Relaxed structures: P6/mmm NdGa2(10-11) on P6/mmm LaGa2(10-11)

1 cell of NdGa2(10-11) on 1 of LaGa2(10-11), with [1-210] along [1-210]; the film is strained by +2.7% and +1.2% in the plane and −1.1% along its normal. The learned potential PET-MAD placed the film on the substrate, for up to three pairs of terminations. DFT then relaxed up to 6 Å on each side of the interface, with the rest of the substrate held and the rest of the film rigid, and the same atoms of each slab alone.

The interface (20 Ga, 5 La and 5 Nd atoms), relaxed in r2SCAN+rVV10:
30
Lattice="4.2831 0 0 -2.1416 5.7984 0 0 0 40.32" pbc="T T F"
Ga 2.135 4.109 7.201
La -0.004 1.901 7.444
Ga -0.006 5.195 7.854
Ga 2.136 1.163 9.707
La 2.146 4.467 10.357
Ga -0.005 1.968 10.694
Ga 0 3.556 12.611
La 2.142 1.053 13.086
Ga 2.142 4.347 13.561
Ga 0.003 0.139 15.462
La 0.001 3.43 15.953
Ga 2.143 0.93 16.422
Ga 2.142 2.509 18.335
La 0 0.022 18.802
Ga -0.002 3.317 19.282
Ga 0.001 4.906 21.164
Nd 2.142 2.418 21.614
Ga 2.14 5.734 22.085
Ga -0.001 1.55 23.937
Nd 0 4.853 24.405
Ga 2.139 2.358 24.863
Ga 2.142 3.977 26.714
Nd 0 1.485 27.174
Ga 0 4.791 27.634
Ga 2.14 0.566 29.571
Nd 2.149 3.875 29.923
Ga -0.002 1.377 30.552
Ga 0.003 3.157 32.394
Nd 2.143 0.648 32.821
Ga 2.144 4.24 33.075

The strained slab of P6/mmm NdGa2(10-11) alone (10 Ga and 5 Nd atoms), relaxed in r2SCAN+rVV10:
15
Lattice="4.2831 0 0 -2.1416 5.7984 0 0 0 25.6" pbc="T T F"
Ga 0.007 4.598 6.947
Nd 2.152 2.408 7.281
Ga 2.15 5.675 7.672
Ga 0.011 1.584 9.521
Nd 0.012 4.918 10.065
Ga 2.154 2.361 10.502
Ga 2.151 3.993 12.337
Nd 0.009 1.501 12.796
Ga 0.009 4.808 13.256
Ga 2.149 0.583 15.193
Nd 2.158 3.891 15.545
Ga 0.007 1.394 16.174
Ga 0.012 3.174 18.016
Nd 2.152 0.665 18.443
Ga 2.153 4.256 18.697
